Relaxed structures: P-6m2 TaN(10-10) on C2/m Al2O3(100)

2 cells of TaN(10-10) on 1 of Al2O3(100), with [1-210] along [010]; the film is strained by −0.9% and −2.6% in the plane and +0.8% along its normal. The learned potential PET-MAD placed the film on the substrate, for up to three pairs of terminations. DFT then relaxed up to 6 Å on each side of the interface, with the rest of the substrate held and the rest of the film rigid, and the same atoms of each slab alone.

The interface (16 Al, 10 N, 24 O and 10 Ta atoms), relaxed in r2SCAN+rVV10:
60
Lattice="2.9028 0 0 0 5.6097 0 0 0 48" pbc="T T F"
O 1.452 1.139 7.173
O 1.451 4.311 7.198
Al 0 5.534 7.432
Al 1.452 2.719 8.011
O 0.001 2.703 9.027
O 0.001 5.559 9.25
Al 1.452 5.522 10.217
Al 0.001 2.798 10.908
O 1.452 3.965 11.001
O 1.452 1.454 11.106
O 0 2.636 12.854
O 0 0.106 12.982
Al 1.451 1.284 13.024
Al 0 4.162 13.792
O 1.451 4.113 14.774
O 1.451 1.406 14.883
Al 0 1.357 15.865
Al 1.451 4.235 16.633
O 0 5.413 16.674
O 0 2.883 16.803
O 1.451 4.061 18.556
O 1.451 1.531 18.684
Al 0 2.709 18.726
Al 1.451 5.587 19.494
O 0 5.538 20.476
O 0 2.831 20.585
Al 1.451 2.782 21.566
Al 0 0.05 22.334
O 1.451 1.228 22.376
O 1.451 4.308 22.505
O 0 5.485 24.264
O 0 2.957 24.377
Al 1.452 4.131 24.434
Al 0.001 1.407 25.184
O 1.452 1.376 26.166
O 1.452 4.234 26.3
Al 0.001 4.213 27.295
Al 1.452 1.402 28.017
O 0.001 2.659 28.139
O 0.001 0.145 28.163
N 1.452 1.408 29.957
N 1.452 4.208 29.986
Ta 0.001 2.826 30.555
Ta 0.001 5.596 30.551
N 0.001 1.405 32.309
N 0.001 4.21 32.324
Ta 1.453 0.004 33.178
Ta 1.453 2.807 33.178
N 1.453 1.405 34.891
N 1.453 4.21 34.891
Ta 2.902 0.003 35.747
Ta 2.902 2.808 35.747
N 2.9 1.404 37.44
N 2.9 4.209 37.44
Ta 1.449 0.003 38.296
Ta 1.449 2.807 38.296
N 1.45 1.404 39.987
N 1.45 4.209 39.987
Ta 2.901 0.004 40.855
Ta 2.901 2.808 40.855

The strained slab of P-6m2 TaN(10-10) alone (10 N and 10 Ta atoms), relaxed in r2SCAN+rVV10:
20
Lattice="2.9028 0 0 0 5.6097 0 0 0 24" pbc="T T F"
N 1.455 1.405 6.533
N 1.455 4.21 6.533
Ta 0.004 0.002 7.157
Ta 0.004 2.807 7.157
N 0.004 1.405 8.912
N 0.004 4.21 8.912
Ta 1.455 0.002 9.771
Ta 1.455 2.807 9.771
N 1.456 1.405 11.487
N 1.456 4.21 11.487
Ta 0.002 0.002 12.343
Ta 0.002 2.807 12.343
N 2.902 1.403 14.035
N 2.902 4.208 14.035
Ta 1.452 0.002 14.892
Ta 1.452 2.807 14.892
N 1.452 1.403 16.582
N 1.452 4.208 16.582
Ta 0.001 0.003 17.45
Ta 0.001 2.808 17.45
